Relaxed crystal structures

Sc6Cu2O (P21/c), relaxed in r2SCAN:
{"group": "P2_1/c", "cell": {"a": 6.027, "b": 6.212, "c": 10.577, "beta": 124.21}, "sites": [["Sc", "4e", 0.1384, 0.0175, 0.2461], ["Sc", "4e", 0.2701, 0.7194, 0.0552], ["Sc", "4e", 0.3363, 0.2174, 0.0548], ["Cu", "4e", 0.2745, 0.0421, 0.7518], ["O", "2a", 0, 0, 0]]}

Sc4RhCu3 (Pmmm), relaxed in r2SCAN:
{"group": "Pmmm", "cell": {"a": 3.218, "b": 4.575, "c": 9.163}, "sites": [["Sc", "1a", 0, 0, 0], ["Sc", "1c", 0, 0, 0.5], ["Sc", "2r", 0, 0.5, 0.2476], ["Rh", "1f", 0.5, 0.5, 0], ["Cu", "1h", 0.5, 0.5, 0.5], ["Cu", "2s", 0.5, 0, 0.2499]]}

Sc4RuCu3 (P4/mmm), relaxed in r2SCAN:
{"group": "P4/mmm", "cell": {"a": 3.232, "c": 12.88}, "sites": [["Sc", "2g", 0, 0, 0.1194], ["Sc", "2g", 0, 0, 0.3741], ["Ru", "1c", 0.5, 0.5, 0], ["Cu", "1d", 0.5, 0.5, 0.5], ["Cu", "2h", 0.5, 0.5, 0.2488]]}

Sc4RuCu3 (Im-3m), relaxed in r2SCAN:
{"group": "Im-3m", "cell": {"a": 6.444}, "sites": [["Sc", "8c", 0.25, 0.25, 0.25], ["Ru", "2a", 0, 0, 0], ["Cu", "6b", 0, 0.5, 0.5]]}

Sc6CuAl3 (P21/m), relaxed in r2SCAN:
{"group": "P2_1/m", "cell": {"a": 8.289, "b": 4.818, "c": 10.614, "beta": 109.53}, "sites": [["Sc", "2e", 0.0365, 0.25, 0.4194], ["Sc", "2e", 0.264, 0.25, 0.0045], ["Sc", "2e", 0.361, 0.25, 0.3353], ["Sc", "2e", 0.3987, 0.25, 0.6334], ["Sc", "2e", 0.6533, 0.25, 0.1893], ["Sc", "2e", 0.8292, 0.25, 0.8374], ["Cu", "2e", 0.5404, 0.25, 0.8961], ["Al", "2e", 0.1048, 0.25, 0.7196], ["Al", "2e", 0.73, 0.25, 0.5313], ["Al", "2e", 0.9746, 0.25, 0.1277]]}

Sc6CuAl3 (C2/m), relaxed in r2SCAN:
{"group": "C2/m", "cell": {"a": 10.816, "b": 10.875, "c": 7.013, "beta": 89.58}, "sites": [["Sc", "4i", 0.3435, 0, 0.0099], ["Sc", "4h", 0, 0.1458, 0.5], ["Sc", "4g", 0, 0.1989, 0], ["Sc", "4i", 0.2908, 0, 0.4892], ["Sc", "8j", 0.2508, 0.252, 0.2471], ["Cu", "4i", 0.1182, 0, 0.1919], ["Al", "4i", 0.1204, 0, 0.8048], ["Al", "8j", 0.0021, 0.3777, 0.2999]]}

Sc4RhCu3 (Im-3m), relaxed in r2SCAN:
{"group": "Im-3m", "cell": {"a": 6.46}, "sites": [["Sc", "8c", 0.25, 0.25, 0.25], ["Rh", "2a", 0, 0, 0], ["Cu", "6b", 0, 0.5, 0.5]]}
